Relaxed point defects in Mg2Sn2As3P (C2)

Each is one defect in a periodic cell, named by the atoms that it adds and removes. Nearby atoms may have rearranged, and its site needn't be the most stable one. Unless it was free, the lattice is the bulk crystal's, which may come from another functional.

One interstitial K atom (As24KMg16P8Sn16), relaxed in r2SCAN+rVV10 with the lattice free:
65
Lattice="0.0205 12.1455 0.0094 10.5733 -6.0507 5.397 16.0076 -12.1226 -5.3811" pbc="T T T"
As 15.992 -10.579 -5.341
Mg 14.037 -6 -4.693
Mg 14.02 0.017 -4.619
Sn 16.684 -9.016 -3.365
Sn 16.641 -2.93 -3.337
P 14.835 -7.407 -2.726
P 14.649 -1.509 -2.67
P 21.28 -4.508 -2.646
Sn 12.881 -8.842 -2.127
Sn 19.298 -5.982 -2.088
Sn 19.301 -12.077 -2.028
Sn 12.684 -2.982 -2.018
Sn 6.019 0.041 -2.016
As 17.259 -10.59 -1.36
As 23.921 -13.597 -1.291
As 10.622 -7.496 -1.341
As 23.919 -7.497 -1.292
As 17.331 -4.449 -1.323
As 10.646 -1.501 -1.343
As 4.002 1.532 -1.309
K 10.632 1.57 -1.265
As 3.983 7.672 -1.313
Mg 21.949 -9.129 -0.754
Mg 15.334 -5.985 -0.674
Mg 8.635 -3.05 -0.727
Mg 21.92 -3.008 -0.69
Mg 15.277 0.002 -0.717
Mg 8.369 3.207 -0.679
As 19.832 -7.69 -0.182
As 19.917 -13.584 0.021
As 13.297 -4.499 0.03
As 6.657 -1.495 0.007
As 13.368 1.642 0.031
As 6.488 4.72 0.066
Mg 17.857 -9.153 0.732
Mg 11.287 -6.04 0.729
Mg 17.969 -3.01 0.77
Mg 4.647 2.991 0.759
Mg 4.68 9.116 0.761
Mg 11.4 -0.121 0.948
As 22.588 -4.484 1.342
As 2.642 -1.47 1.325
As 2.677 4.6 1.284
As 22.575 -10.547 1.356
As 15.925 -7.517 1.359
As 9.276 -4.496 1.359
As 15.942 -1.455 1.364
As 9.263 1.58 1.389
Sn 20.501 -6.182 1.795
Sn 20.534 -12.031 2.039
Sn 13.894 -8.989 2.068
Sn 13.945 -2.991 2.072
Sn 7.26 0.026 2.052
Sn 7.261 6.186 2.094
P 18.547 -10.593 2.708
P 11.904 -7.544 2.689
P 18.562 -4.587 2.685
P 5.287 1.478 2.699
P 11.967 -1.598 2.835
Sn 9.923 -2.999 3.402
Sn 16.564 0.132 3.352
Sn 9.95 3.153 3.376
Mg 12.535 -6.054 4.662
Mg 12.555 0.054 4.678
As 10.584 1.625 5.398
